Relaxed structures from a DFT study of Si substituting for Ti at the coincidence interface of C54 TiSi2(001) with bcc Ta(110)

They can include metastable forms and reference structures, such as a clean host or a free molecule. Learned potentials proposed many of the starting structures, and made any amorphous part.

A periodic cell (Si73Ta60Ti35), relaxed in r2SCAN with the first 33 atoms held:
168
Lattice="7.1153 4.1324 0 -7.2 12.3972 0 -0.6965 -0.1469 22.2986" pbc="T T T"
Ta 2.035 4.507 18.835
Ta 0.564 1.54 19.219
Ta -2.115 6.433 19.221
Ta 0.659 7.025 19.24
Ta 3.507 7.469 19.218
Ta -0.79 9.544 19.167
Ta -2.353 11.867 19.162
Ta -3.794 14.383 19.241
Ta -1.022 14.981 19.207
Ta -0.773 4.052 19.287
Ta 4.842 4.965 19.277
Ta -3.633 8.828 19.296
Ta 0.491 12.584 19.294
Ta 2.095 10.055 19.424
Ta -5.242 11.346 19.424
Si 4.44 3.232 21.324
Si -0.367 5.791 21.334
Si -2.848 10.268 21.32
Si -0.292 11.151 21.319
Si 2.057 1.671 21.457
Si -0.278 2.968 21.527
Ti 2.036 4.512 21.451
Si 4.355 6.055 21.519
Si -3.042 7.256 21.472
Si 2.013 7.353 21.452
Si -0.079 14.169 21.454
Ti -0.282 0.277 21.595
Ti -2.762 4.611 21.595
Ti -0.439 8.493 21.567
Ti -2.695 12.928 21.564
Ti -5.122 8.642 21.68
Si 1.973 9.988 21.915
Si -5.097 11.433 21.916
Si 3.964 3.988 1.297
Si 1.471 5.323 1.288
Ti -0.878 6.708 1.342
Ti -0.894 15.006 1.306
Ti 1.561 2.562 1.395
Si -0.792 3.96 1.384
Si 6.225 5.358 1.365
Ti 3.873 6.743 1.388
Si 1.518 8.111 1.379
Si -0.955 9.436 1.377
Si -0.824 12.257 1.353
Si -3.286 13.59 1.376
Si -3.217 8.118 1.504
Si 3.884 9.456 1.523
Ti -3.183 10.824 1.547
Ti 1.402 10.864 1.506
Si -5.651 12.254 1.517
Si 1.441 13.584 1.46
Ti -0.868 2.59 3.544
Ti 3.887 2.603 3.507
Si 1.551 3.994 3.487
Si 6.287 3.987 3.485
Si -0.931 5.328 3.524
Si 3.829 5.312 3.479
Ti 1.482 6.702 3.491
Ti -0.903 10.862 3.545
Si -0.956 13.609 3.46
Si 1.483 1.214 3.59
Ti -3.272 6.715 3.633
Si -0.891 8.129 3.554
Si 3.905 8.096 3.584
Si 1.444 9.427 3.56
Ti -5.643 10.844 3.589
Si -3.265 12.257 3.601
Si 1.527 12.253 3.571
Si -3.318 9.441 3.699
Ti 0.317 4.61 5.617
Ti 5.044 4.675 5.618
Si 2.713 6.049 5.623
Si 0.272 7.397 5.624
Si -6.92 11.592 5.622
Ti 0.218 12.916 5.597
Si -2.108 14.26 5.615
Si 0.343 1.925 5.714
Si 2.638 3.248 5.654
Si 5.005 7.39 5.719
Ti 2.677 8.795 5.703
Si 0.314 10.181 5.653
Si -2.179 11.456 5.73
Si 2.576 11.599 5.721
Ti -4.508 12.87 5.72
Si -2.015 6.009 5.781
Si -4.53 10.118 5.794
Ti -2.11 8.742 5.914
Si 5.072 3.235 7.645
Si 0.394 5.989 7.612
Si 0.152 14.363 7.607
Si 2.736 1.936 7.825
Ti 2.577 4.67 7.798
Si 5.057 6.026 7.806
Si 2.595 7.33 7.84
Ti 0.396 8.86 7.781
Si 2.729 10.153 7.776
Si 0.287 11.578 7.757
Ti 0.324 0.527 7.862
Si 0.203 3.256 7.901
Si -4.468 11.676 7.937
Ti -2.093 12.931 7.863
Ti -2.14 4.618 8.006
Si -1.779 10.307 7.966
Si -1.643 7.181 8.075
Si -3.679 8.456 8.138
Si -5.43 9.684 9.307
Si 4.015 3.905 9.595
Ti 0.672 6.979 9.849
Si 2.696 8.802 9.847
Ti 1.723 11.187 9.826
Ti -0.87 14.995 9.821
Ti 1.437 2.316 9.95
Ti 3.834 6.55 9.986
Ti -3.052 11.163 10.034
Si -0.495 12.43 10.048
Si 6.088 5.213 10.096
Si -5.635 12.062 10.139
Si -3.248 13.825 10.132
Si -0.856 3.879 10.225
Si -0.468 9.449 10.192
Si -1.864 6.242 10.35
Si 1.907 4.752 10.474
Si -3.396 8.673 10.553
Ta -5.766 9.792 11.912
Ta 4.221 3.547 12.087
Ta -2.87 4.785 12.195
Ta 1.397 8.558 12.163
Ta -0.088 11.005 12.23
Ta -1.581 13.424 12.242
Ta -1.43 2.394 12.302
Ta -0.056 5.482 12.273
Ta -1.375 7.917 12.27
Ta -7.214 12.325 12.279
Ta -4.39 12.867 12.252
Ta -4.274 7.224 12.396
Ta 1.388 3.061 12.486
Ta 2.767 6.08 12.486
Ta -2.912 10.331 12.518
Ta 0.62 12.493 14.55
Ta 0.648 1.393 14.634
Ta -0.758 3.95 14.619
Ta 2.1 4.492 14.63
Ta 4.935 5.026 14.575
Ta -2.182 6.415 14.606
Ta 0.654 7.024 14.585
Ta 3.545 7.589 14.633
Ta -0.785 9.476 14.618
Ta 2.031 10.013 14.637
Ta -5.13 11.318 14.568
Ta -2.253 11.959 14.63
Ta -3.682 14.39 14.561
Ta -0.86 14.938 14.56
Ta -3.668 8.876 14.661
Ta -1.489 2.42 16.925
Ta 1.327 2.911 16.863
Ta 4.206 3.506 16.872
Ta -2.901 4.934 16.914
Ta -0.085 5.497 16.889
Ta 2.82 6.079 16.856
Ta -1.494 7.949 16.902
Ta 1.353 8.566 16.923
Ta -5.835 9.864 16.943
Ta -3.006 10.406 16.914
Ta -0.104 11.009 16.907
Ta -7.283 12.316 16.887
Ta -4.45 12.834 16.916
Ta -1.591 13.452 16.868
Ta -4.385 7.397 16.962

A periodic cell (Si73Ta60Ti35), relaxed in r2SCAN with the first 33 atoms held:
168
Lattice="7.1153 4.1324 0 -7.2 12.3972 0 -0.6965 -0.1469 22.2986" pbc="T T T"
Ta 2.035 4.507 18.835
Ta 0.564 1.54 19.219
Ta -2.115 6.433 19.221
Ta 0.659 7.025 19.24
Ta 3.507 7.469 19.218
Ta -0.79 9.544 19.167
Ta -2.353 11.867 19.162
Ta -3.794 14.383 19.241
Ta -1.022 14.981 19.207
Ta -0.773 4.052 19.287
Ta 4.842 4.965 19.277
Ta -3.633 8.828 19.296
Ta 0.491 12.584 19.294
Ta 2.095 10.055 19.424
Ta -5.242 11.346 19.424
Si 4.44 3.232 21.324
Si -0.367 5.791 21.334
Si -2.848 10.268 21.32
Si -0.292 11.151 21.319
Si 2.057 1.671 21.457
Si -0.278 2.968 21.527
Ti 2.036 4.512 21.451
Si 4.355 6.055 21.519
Si -3.042 7.256 21.472
Si 2.013 7.353 21.452
Si -0.079 14.169 21.454
Ti -0.282 0.277 21.595
Ti -2.762 4.611 21.595
Ti -0.439 8.493 21.567
Ti -2.695 12.928 21.564
Ti -5.122 8.642 21.68
Si 1.973 9.988 21.915
Si -5.097 11.433 21.916
Si 3.974 3.979 1.294
Si 1.483 5.312 1.304
Ti -0.864 6.694 1.339
Ti -0.878 14.994 1.311
Ti 1.571 2.56 1.395
Si -0.778 3.95 1.38
Si 6.236 5.348 1.365
Ti 3.886 6.733 1.388
Si 1.532 8.099 1.38
Si -0.935 9.424 1.386
Si -0.807 12.25 1.362
Si -3.275 13.582 1.381
Si -3.205 8.107 1.489
Si 3.898 9.441 1.518
Ti -3.167 10.819 1.536
Ti 1.424 10.857 1.528
Si -5.642 12.248 1.518
Si 1.46 13.574 1.472
Ti -0.837 2.572 3.54
Ti 3.927 2.593 3.505
Si 1.569 3.985 3.509
Si 6.335 3.969 3.486
Si -0.886 5.305 3.535
Si 3.861 5.303 3.478
Ti 1.507 6.697 3.51
Si -0.896 13.595 3.491
Si 1.522 1.214 3.583
Ti -3.222 6.695 3.609
Si -0.818 8.097 3.558
Si 3.931 8.077 3.579
Si -3.247 9.426 3.648
Si 1.474 9.405 3.583
Ti -5.594 10.836 3.596
Ti -0.854 10.842 3.559
Si 1.56 12.239 3.603
Si -3.204 12.256 3.586
Si 2.688 3.226 5.639
Ti 5.094 4.644 5.607
Si 2.746 6.018 5.604
Si -6.869 11.566 5.632
Si -2.052 14.249 5.617
Si 0.383 1.911 5.703
Si -2.07 3.244 5.698
Ti 0.353 4.628 5.685
Si -1.964 5.99 5.735
Si 0.283 7.342 5.725
Si -4.458 7.372 5.695
Ti 2.711 8.757 5.705
Si 0.367 10.13 5.727
Si -4.394 10.167 5.729
Si -2.089 11.49 5.724
Ti -4.452 12.896 5.691
Ti 0.303 12.894 5.662
Ti -2.04 8.723 5.801
Si 5.131 3.22 7.659
Ti 2.591 4.644 7.743
Si 0.285 14.348 7.669
Si 2.772 1.897 7.819
Si 5.109 5.992 7.771
Si 2.638 7.278 7.771
Ti -4.28 8.762 7.815
Si 2.734 10.196 7.794
Si 0.34 11.526 7.826
Ti 0.37 0.496 7.851
Si 0.229 3.241 7.888
Si 0.316 6.056 7.889
Si -1.96 7.205 7.945
Si -1.918 10.186 7.935
Si -4.454 11.535 7.859
Ti -2.042 12.924 7.863
Ti -2.112 4.596 7.953
Ti 0.398 8.755 7.967
Si 3.953 3.859 9.58
Si -5.698 9.58 9.6
Si 2.495 8.615 9.812
Ti 1.478 2.336 9.924
Ti 3.887 6.501 9.903
Ti -0.89 14.982 9.858
Ti 1.637 11.022 9.967
Ti -3.135 11.132 9.963
Si 6.088 5.194 10.062
Si -5.655 12.061 10.135
Si -0.635 12.366 10.104
Si -3.23 13.8 10.134
Si -0.899 3.869 10.179
Si 0.194 7.308 10.212
Si -0.735 9.65 10.227
Si 1.774 4.891 10.273
Si -2.336 6.537 10.265
Si -3.589 8.719 10.461
Ta 4.143 3.577 12.077
Ta -3.017 4.852 12.065
Ta -5.835 9.893 12.116
Ta -1.519 2.438 12.246
Ta -0.196 5.589 12.165
Ta 1.261 8.652 12.219
Ta 2.669 6.152 12.332
Ta -1.522 8.006 12.286
Ta -0.168 11.058 12.333
Ta -7.273 12.383 12.281
Ta -4.461 12.948 12.262
Ta -1.638 13.478 12.298
Ta 1.282 3.171 12.381
Ta -4.351 7.334 12.446
Ta -3.007 10.38 12.496
Ta 4.863 5.079 14.539
Ta 0.587 1.469 14.609
Ta -0.826 3.996 14.56
Ta 2.04 4.545 14.551
Ta -2.24 6.432 14.6
Ta 0.589 7.04 14.557
Ta 3.479 7.603 14.568
Ta -5.185 11.387 14.596
Ta 0.558 12.535 14.627
Ta -3.75 14.457 14.554
Ta -0.918 15.001 14.597
Ta -3.723 8.923 14.687
Ta -0.844 9.498 14.655
Ta 1.977 10.029 14.655
Ta -2.315 11.997 14.655
Ta 1.289 2.95 16.841
Ta 2.784 6.093 16.827
Ta -1.52 2.453 16.897
Ta 4.172 3.539 16.86
Ta -2.934 4.939 16.892
Ta -0.12 5.506 16.864
Ta -1.527 7.952 16.905
Ta 1.325 8.558 16.92
Ta -3.033 10.427 16.928
Ta -0.132 11.015 16.929
Ta -7.319 12.358 16.888
Ta -4.482 12.871 16.916
Ta -1.623 13.482 16.885
Ta -4.414 7.403 16.976
Ta -5.864 9.897 16.965

A periodic cell (Si73Ta60Ti35), relaxed in r2SCAN with the first 33 atoms held:
168
Lattice="7.1153 4.1324 0 -7.2 12.3972 0 -0.6965 -0.1469 22.2986" pbc="T T T"
Ta 2.035 4.507 18.835
Ta 0.564 1.54 19.219
Ta -2.115 6.433 19.221
Ta 0.659 7.025 19.24
Ta 3.507 7.469 19.218
Ta -0.79 9.544 19.167
Ta -2.353 11.867 19.162
Ta -3.794 14.383 19.241
Ta -1.022 14.981 19.207
Ta -0.773 4.052 19.287
Ta 4.842 4.965 19.277
Ta -3.633 8.828 19.296
Ta 0.491 12.584 19.294
Ta 2.095 10.055 19.424
Ta -5.242 11.346 19.424
Si 4.44 3.232 21.324
Si -0.367 5.791 21.334
Si -2.848 10.268 21.32
Si -0.292 11.151 21.319
Si 2.057 1.671 21.457
Si -0.278 2.968 21.527
Ti 2.036 4.512 21.451
Si 4.355 6.055 21.519
Si -3.042 7.256 21.472
Si 2.013 7.353 21.452
Si -0.079 14.169 21.454
Ti -0.282 0.277 21.595
Ti -2.762 4.611 21.595
Ti -0.439 8.493 21.567
Ti -2.695 12.928 21.564
Ti -5.122 8.642 21.68
Si 1.973 9.988 21.915
Si -5.097 11.433 21.916
Si 3.971 3.986 1.305
Si 1.478 5.31 1.296
Ti -0.869 6.69 1.331
Ti -0.88 15.007 1.311
Ti 1.566 2.563 1.397
Si -0.783 3.951 1.388
Si 6.228 5.355 1.37
Ti 3.88 6.735 1.394
Si 1.527 8.098 1.374
Si -0.937 9.433 1.359
Si -0.81 12.263 1.35
Si -3.278 13.601 1.376
Si -3.216 8.105 1.483
Si 3.893 9.441 1.521
Ti -3.167 10.83 1.525
Ti 1.417 10.863 1.518
Si -5.641 12.259 1.518
Si 1.459 13.585 1.466
Ti 3.905 2.597 3.519
Si 1.564 3.991 3.503
Si 6.311 3.98 3.499
Si -0.905 5.311 3.539
Si 3.843 5.304 3.495
Ti 1.51 6.692 3.494
Si -0.833 8.106 3.504
Ti -0.867 10.854 3.518
Si -0.917 13.604 3.48
Si 1.497 1.218 3.591
Ti -0.854 2.578 3.557
Ti -3.223 6.705 3.612
Si 3.926 8.091 3.597
Si -3.262 9.439 3.616
Si 1.48 9.411 3.566
Ti -5.621 10.846 3.589
Si 1.547 12.249 3.589
Si -3.231 12.273 3.566
Ti 5.066 4.649 5.636
Si 2.717 6.037 5.642
Si 0.29 7.404 5.619
Si -6.897 11.563 5.64
Ti 0.29 12.917 5.647
Si -2.071 14.242 5.621
Si 0.363 1.907 5.729
Si 2.658 3.24 5.665
Ti 0.326 4.603 5.661
Si -4.468 7.387 5.69
Si 5.016 7.377 5.732
Ti -2.046 8.73 5.724
Ti 2.686 8.768 5.726
Si -4.388 10.165 5.696
Si 0.347 10.183 5.663
Si -2.111 11.5 5.682
Ti -4.462 12.896 5.693
Si -1.988 6.005 5.793
Si 0.249 6.068 7.636
Si 5.117 3.199 7.666
Si 0.245 14.328 7.693
Si 2.741 1.895 7.821
Ti 2.536 4.658 7.806
Si 5.056 5.997 7.82
Si 2.564 7.307 7.846
Ti -4.313 8.769 7.795
Ti 0.354 8.855 7.811
Si -1.862 10.178 7.766
Si 2.742 10.235 7.818
Si -4.627 11.494 7.807
Si 0.3 11.558 7.808
Ti 0.342 0.479 7.887
Si 0.195 3.227 7.933
Ti -2.096 12.891 7.87
Ti -2.148 4.614 8.019
Si -2.018 7.327 8.054
Si 3.954 3.807 9.591
Si -5.808 9.439 9.63
Si -3.133 11.107 9.595
Si 2.734 8.78 9.839
Ti 0.665 6.991 9.876
Ti -0.925 14.935 9.881
Ti 1.48 2.236 9.963
Ti 3.818 6.499 9.981
Ti 1.538 11.011 9.961
Si 6.057 5.168 10.114
Si -0.868 3.871 10.243
Si -5.688 11.967 10.192
Si -0.756 12.301 10.164
Si -3.207 13.75 10.187
Si -1.907 6.226 10.316
Si -3.491 8.615 10.285
Si -0.545 9.399 10.279
Si 1.851 4.731 10.47
Ta 4.155 3.599 12.108
Ta -5.829 9.859 12.135
Ta -2.942 10.444 12.14
Ta -2.936 4.835 12.213
Ta -1.478 7.955 12.226
Ta 1.349 8.568 12.175
Ta -1.494 2.409 12.306
Ta -0.119 5.508 12.271
Ta -0.108 11.006 12.325
Ta -7.27 12.347 12.325
Ta -4.458 12.947 12.291
Ta -1.598 13.516 12.347
Ta -4.327 7.35 12.353
Ta 1.307 3.074 12.475
Ta 2.714 6.102 12.469
Ta -0.807 3.981 14.622
Ta 2.058 4.515 14.636
Ta 4.882 5.055 14.588
Ta -2.223 6.454 14.592
Ta 0.614 7.045 14.586
Ta 3.501 7.613 14.627
Ta -3.686 8.932 14.586
Ta -0.827 9.481 14.597
Ta 2.005 10.038 14.621
Ta -5.146 11.35 14.588
Ta -2.298 11.926 14.579
Ta 0.586 12.516 14.613
Ta -3.719 14.412 14.582
Ta -0.886 14.972 14.632
Ta 0.61 1.427 14.658
Ta -1.512 2.44 16.927
Ta 1.301 2.926 16.866
Ta 4.185 3.515 16.878
Ta -2.926 4.952 16.91
Ta -0.11 5.512 16.887
Ta 2.794 6.093 16.858
Ta -4.394 7.413 16.944
Ta -1.513 7.96 16.883
Ta 1.338 8.575 16.931
Ta -3.017 10.402 16.887
Ta -0.12 11.007 16.909
Ta -7.308 12.337 16.911
Ta -4.461 12.837 16.922
Ta -1.607 13.444 16.88
Ta -5.842 9.875 16.951

A periodic cell (Si73Ta60Ti35), relaxed in r2SCAN with the first 33 atoms held:
168
Lattice="7.1153 4.1324 0 -7.2 12.3972 0 -0.6965 -0.1469 22.2986" pbc="T T T"
Ta 2.035 4.507 18.835
Ta 0.564 1.54 19.219
Ta -2.115 6.433 19.221
Ta 0.659 7.025 19.24
Ta 3.507 7.469 19.218
Ta -0.79 9.544 19.167
Ta -2.353 11.867 19.162
Ta -3.794 14.383 19.241
Ta -1.022 14.981 19.207
Ta -0.773 4.052 19.287
Ta 4.842 4.965 19.277
Ta -3.633 8.828 19.296
Ta 0.491 12.584 19.294
Ta 2.095 10.055 19.424
Ta -5.242 11.346 19.424
Si 4.44 3.232 21.324
Si -0.367 5.791 21.334
Si -2.848 10.268 21.32
Si -0.292 11.151 21.319
Si 2.057 1.671 21.457
Si -0.278 2.968 21.527
Ti 2.036 4.512 21.451
Si 4.355 6.055 21.519
Si -3.042 7.256 21.472
Si 2.013 7.353 21.452
Si -0.079 14.169 21.454
Ti -0.282 0.277 21.595
Ti -2.762 4.611 21.595
Ti -0.439 8.493 21.567
Ti -2.695 12.928 21.564
Ti -5.122 8.642 21.68
Si 1.973 9.988 21.915
Si -5.097 11.433 21.916
Si 3.991 4.005 1.292
Si 1.499 5.334 1.289
Ti -0.849 6.724 1.328
Ti -0.863 15.028 1.316
Ti 1.588 2.581 1.392
Si -0.76 3.977 1.375
Si 6.251 5.376 1.371
Ti 3.901 6.764 1.388
Si 1.543 8.132 1.368
Si -0.917 9.468 1.369
Si -0.791 12.291 1.358
Si -3.263 13.613 1.384
Si -3.195 8.142 1.489
Si 3.915 9.476 1.52
Ti -3.15 10.86 1.538
Ti 1.439 10.895 1.521
Si -5.618 12.277 1.524
Si 1.476 13.613 1.476
Ti -0.811 2.609 3.544
Ti 3.954 2.631 3.508
Si 1.615 4.017 3.479
Si 6.36 4.009 3.504
Si -0.874 5.347 3.515
Si 3.893 5.332 3.481
Ti 1.549 6.726 3.475
Si -0.815 8.145 3.51
Ti -0.836 10.888 3.536
Si -0.883 13.637 3.496
Si 1.548 1.239 3.601
Ti -3.189 6.734 3.614
Si 3.97 8.123 3.588
Si 1.519 9.448 3.566
Si -3.23 9.476 3.647
Ti -5.583 10.875 3.614
Si -3.19 12.305 3.604
Si 1.583 12.278 3.598
Si 2.705 3.293 5.638
Ti 0.378 4.651 5.6
Ti 5.12 4.705 5.633
Si 2.784 6.087 5.599
Si 0.35 7.47 5.586
Si -2.037 14.308 5.63
Si 0.423 1.965 5.724
Si -2.026 3.293 5.738
Si -4.408 7.43 5.703
Ti 2.746 8.809 5.718
Si -4.352 10.227 5.735
Si 0.404 10.226 5.661
Si -6.833 11.636 5.671
Si -2.054 11.55 5.721
Ti 0.341 12.965 5.656
Si -1.936 6.047 5.793
Ti -1.994 8.795 5.767
Ti -4.418 12.981 5.755
Si 5.252 3.281 7.65
Si 0.323 6.105 7.558
Ti 2.604 4.736 7.746
Si 0.36 14.388 7.696
Si 0.327 3.289 7.85
Si 5.157 6.043 7.832
Si 2.617 7.338 7.827
Ti -4.228 8.795 7.82
Ti 0.421 8.868 7.783
Si 2.81 10.256 7.824
Si 0.367 11.569 7.792
Si 2.7 2.053 7.926
Si -1.863 10.236 7.915
Si -4.405 11.567 7.887
Ti -2.036 12.974 7.873
Ti 0.408 0.567 7.959
Ti -2.026 4.638 8.038
Si -1.918 7.347 8.045
Si 3.959 3.788 9.523
Si -5.72 9.404 9.617
Ti 0.578 6.963 9.824
Si 2.681 8.736 9.826
Ti -0.896 14.938 9.859
Ti 3.835 6.5 9.962
Ti 1.581 10.998 9.964
Ti -3.083 11.075 9.972
Si 5.947 5.108 10.141
Si -0.67 12.312 10.103
Si -3.242 13.765 10.136
Si 1.278 1.724 10.17
Si -0.635 9.419 10.189
Si -5.606 11.763 10.175
Si -0.945 3.909 10.318
Si -1.955 6.241 10.329
Si 1.826 4.656 10.357
Si -3.5 8.573 10.382
Ta 4.167 3.582 12.064
Ta -5.896 9.77 12.132
Ta -2.992 4.819 12.203
Ta 1.287 8.552 12.156
Ta -4.478 12.861 12.241
Ta -1.558 2.383 12.321
Ta 1.278 3.025 12.312
Ta -0.136 5.473 12.253
Ta -1.49 7.906 12.257
Ta -0.208 10.955 12.288
Ta -7.288 12.29 12.288
Ta -1.676 13.409 12.298
Ta 2.672 6.069 12.4
Ta -4.371 7.286 12.42
Ta -3.049 10.289 12.473
Ta -3.762 14.408 14.547
Ta 0.578 1.435 14.598
Ta -0.832 3.958 14.602
Ta 2.02 4.489 14.583
Ta 4.85 5.022 14.573
Ta -2.25 6.406 14.605
Ta 0.589 7.005 14.571
Ta 3.467 7.571 14.606
Ta -0.862 9.454 14.623
Ta 1.961 9.991 14.639
Ta -5.201 11.343 14.601
Ta -2.337 11.939 14.645
Ta 0.529 12.471 14.608
Ta -0.929 14.946 14.593
Ta -3.75 8.883 14.665
Ta 1.283 2.923 16.846
Ta 2.778 6.073 16.842
Ta -1.524 2.428 16.92
Ta 4.165 3.51 16.86
Ta -2.942 4.93 16.912
Ta -0.125 5.488 16.876
Ta -1.532 7.94 16.9
Ta 1.318 8.553 16.921
Ta -3.048 10.408 16.918
Ta -0.143 11 16.917
Ta -7.324 12.33 16.886
Ta -4.489 12.848 16.916
Ta -1.631 13.453 16.881
Ta -4.421 7.387 16.974
Ta -5.873 9.869 16.959

A slab (Si73Ta60Ti35), relaxed in r2SCAN with the first 33 atoms held:
168
Lattice="7.1153 4.1324 0 -7.2 12.3972 0 0 0 33.49" pbc="T T F"
Ta 2.035 4.507 12.971
Ta -0.79 9.544 13.303
Ta -2.353 11.867 13.297
Ta -1.022 14.981 13.343
Ta 0.564 1.54 13.354
Ta 3.406 1.986 13.377
Ta -0.773 4.052 13.422
Ta 4.842 4.965 13.412
Ta -2.115 6.433 13.356
Ta 0.659 7.025 13.376
Ta 3.507 7.469 13.354
Ta -3.633 8.828 13.431
Ta 0.491 12.584 13.43
Ta 2.095 10.055 13.56
Ta -5.242 11.346 13.56
Si 4.44 3.232 15.46
Si -0.367 5.791 15.47
Si -2.848 10.268 15.456
Si -0.292 11.151 15.455
Si 2.057 1.671 15.593
Ti 2.036 4.512 15.587
Si -3.042 7.256 15.608
Si 2.013 7.353 15.588
Si -0.079 14.169 15.589
Si -0.278 2.968 15.663
Ti 6.833 4.409 15.73
Si 4.355 6.055 15.655
Ti -0.439 8.493 15.702
Ti 4.353 8.743 15.731
Ti -2.695 12.928 15.699
Ti 1.993 12.774 15.815
Si 1.973 9.988 16.05
Si -5.097 11.433 16.051
Si 0.606 7.022 5.058
Ta 2.758 6.013 6.423
Ta -1.558 7.977 6.444
Ta 1.367 2.89 6.492
Ta 4.191 3.509 6.486
Ta -0.216 5.217 6.511
Ta 5.611 6.528 6.495
Ta 4.162 9.09 6.494
Ta -3.028 10.442 6.517
Ta -0.206 11.062 6.526
Ta 2.688 11.592 6.514
Ta -4.448 12.889 6.54
Ta -1.579 13.456 6.539
Ta 1.257 14.031 6.547
Ta -0.168 16.433 6.523
Ta 1.422 8.793 6.551
Ta 2.026 4.494 8.647
Ta 0.601 1.439 8.739
Ta 3.458 2.009 8.73
Ta 4.864 5.04 8.691
Ta -2.222 6.453 8.72
Ta 0.605 7.006 8.67
Ta 3.448 7.548 8.693
Ta -0.827 9.489 8.715
Ta -0.85 3.909 8.77
Ta -3.682 8.926 8.75
Ta 2.057 10.096 8.827
Ta -5.157 11.377 8.789
Ta -2.303 11.933 8.756
Ta 0.565 12.517 8.788
Ta -0.901 14.963 8.767
Ta 1.275 2.933 10.99
Ta 4.16 3.532 11.013
Ta -0.093 5.503 11.005
Ta 2.763 6.094 10.976
Ta -1.512 7.943 11.024
Ta 4.183 9.07 11.034
Ta -1.605 13.461 11.044
Ta 6.998 4.078 11.055
Ta 5.574 6.56 11.052
Ta 1.328 8.545 11.063
Ta -3.007 10.406 11.059
Ta -0.116 10.986 11.056
Ta 2.723 11.545 11.11
Ta -4.466 12.853 11.076
Ta 1.268 14.018 11.121
Si 3.284 3.848 17.728
Si 0.795 5.185 17.733
Ti 0.88 2.428 17.82
Si -1.467 3.824 17.808
Si 5.548 5.215 17.799
Ti -1.554 6.561 17.765
Ti 3.198 6.604 17.824
Si 0.842 7.968 17.815
Si -1.63 9.291 17.815
Si -1.504 12.118 17.803
Si -3.97 13.45 17.812
Ti -1.572 14.861 17.753
Si -3.899 7.971 17.915
Si -6.336 12.114 17.944
Si 0.764 13.441 17.904
Si 3.206 9.312 17.953
Ti -3.861 10.685 17.96
Ti 0.728 10.726 17.96
Ti 3.24 2.464 19.934
Si 5.649 3.847 19.933
Si 0.884 3.862 19.922
Si 3.184 5.174 19.923
Ti 0.826 6.565 19.946
Si -1.607 13.463 19.938
Si 0.838 1.083 19.994
Si -1.589 5.187 19.955
Ti 5.588 6.586 19.958
Si -1.509 7.959 19.964
Si 3.236 7.952 20.014
Si 0.783 9.28 20.02
Ti -1.558 10.707 19.991
Ti 3.187 10.706 20.041
Si -3.906 12.133 20.003
Si 0.845 12.111 20.045
Ti 0.816 14.841 20.021
Si -3.959 9.299 20.063
Si -0.301 1.794 22.075
Si 2.01 3.14 22.053
Ti -0.326 4.526 22.071
Ti 4.414 4.525 22.07
Si 2.09 5.919 22.051
Si -0.394 7.247 22.138
Si 4.385 7.275 22.128
Ti 2.026 8.652 22.137
Si -2.794 11.386 22.124
Si 1.95 11.387 22.144
Ti -5.155 12.776 22.105
Ti -0.397 12.779 22.118
Si -2.746 14.169 22.076
Si -0.454 15.513 22.078
Si -2.657 5.911 22.16
Ti -2.727 8.618 22.163
Si -5.092 10.032 22.152
Si -0.341 9.998 22.158
Si 2.048 1.81 24.207
Si -0.368 3.144 24.215
Si 4.367 3.125 24.208
Ti 2.074 4.52 24.203
Ti 6.795 4.51 24.178
Si -0.138 5.884 24.213
Si 4.482 5.903 24.226
Si -0.401 11.387 24.245
Si -0.342 14.193 24.232
Si -2.894 7.224 24.322
Si 1.994 7.197 24.258
Ti 4.358 8.648 24.341
Si -2.758 10.03 24.276
Si 2.067 10.074 24.283
Si -5.195 11.412 24.277
Ti -2.776 12.812 24.254
Ti 1.981 12.79 24.294
Ti -0.333 8.62 24.396
Si -1.47 6.449 26.053
Si 1.937 8.576 26.233
Si -1.385 3.78 26.343
Si 5.609 5.107 26.337
Si -4.112 13.574 26.32
Ti -1.629 14.819 26.332
Ti 0.808 2.459 26.369
Si 3.253 3.757 26.382
Ti 3.322 6.472 26.396
Si -1.651 9.669 26.401
Ti -3.922 10.83 26.398
Ti 0.813 10.825 26.39
Si -6.383 12.132 26.378
Si -1.425 12.161 26.354
Si 0.749 13.62 26.441
Si 1.174 5.034 26.607
Si -4.324 8.315 26.787
